Relaxed structures: InAs0.4375P0.5625/In0.625Ga0.375P on InP(001)

Each layer is strained to the substrate's lattice, and an alloy is one quasirandom cell.

A superlattice of the two layers (As9Ga7In41P39), relaxed in r2SCAN:
96
Lattice="8.3226 0 0 0 8.3226 0 0 0 34.8211" pbc="T T T"
In 8.301 0.001 0.8
In 4.187 8.313 0.834
In 0.019 4.161 0.884
In 4.148 4.173 0.884
P 6.242 4.17 2.326
P 6.25 8.314 2.309
P 2.086 4.171 2.373
As 2.076 8.314 2.356
In 6.216 2.078 3.771
In 6.247 6.245 3.802
In 2.119 2.117 3.861
In 2.08 6.207 3.894
P 4.197 2.085 5.317
As 8.298 2.085 5.343
P 4.193 6.238 5.312
P 8.294 6.236 5.319
In 4.215 4.164 6.79
In 8.272 4.213 6.848
In 4.208 8.321 6.781
In 8.278 8.269 6.839
As 2.098 4.179 8.33
P 6.226 4.178 8.337
As 2.099 8.305 8.325
P 6.225 8.306 8.332
In 6.243 2.082 9.778
In 6.201 6.24 9.828
In 2.078 2.077 9.87
In 2.128 6.246 9.92
As 4.191 2.086 11.385
As 8.292 2.079 11.398
P 4.194 6.236 11.381
As 8.296 6.246 11.395
In 4.178 4.21 12.907
In 4.216 8.274 12.883
In 8.266 0 12.974
In 8.31 4.164 12.964
P 2.101 4.182 14.383
P 6.223 4.179 14.417
As 2.118 8.308 14.429
P 6.201 8.305 14.464
In 2.158 2.145 15.893
In 6.165 2.102 15.882
In 2.104 6.182 15.949
In 6.216 6.219 15.937
As 0 2.082 17.344
P 8.321 6.235 17.367
P 4.162 2.187 17.456
P 4.16 6.138 17.455
Ga 4.161 4.165 18.806
In 4.149 8.322 18.822
In 0 4.192 18.861
In 0.012 8.286 18.857
P 2.206 4.167 20.191
P 6.115 4.167 20.17
P 2.09 8.316 20.32
P 6.232 8.316 20.279
In 2.124 2.121 21.722
In 6.199 2.116 21.676
In 2.133 6.201 21.735
In 6.191 6.205 21.689
P 8.3 2.192 23.109
P 8.3 6.13 23.111
P 4.187 2.079 23.231
P 4.187 6.243 23.247
Ga 8.28 4.161 24.442
Ga 4.197 0.003 24.493
In 8.276 0 24.461
Ga 4.193 4.158 24.472
P 2.072 4.16 25.623
P 2.184 0.001 25.734
P 6.237 4.16 25.789
P 6.128 0.001 25.9
In 2.115 2.12 27.119
Ga 6.202 2.12 27.125
In 2.115 6.202 27.118
Ga 6.202 6.203 27.124
P 8.217 2.079 28.399
P 8.217 6.243 28.401
P 4.264 2.195 28.525
P 4.263 6.127 28.525
In 4.209 0 29.874
In 8.273 0.002 29.863
Ga 4.213 4.161 29.888
In 8.287 4.159 29.856
P 2.182 4.16 31.183
P 2.077 0.002 31.268
P 6.153 4.159 31.27
P 6.245 0.002 31.377
In 2.104 2.104 32.713
In 2.098 6.22 32.705
In 6.225 2.115 32.778
In 6.232 6.208 32.77
P 0.019 2.113 34.19
P 4.147 2.096 34.233
P 0.019 6.211 34.19
P 4.148 6.228 34.212
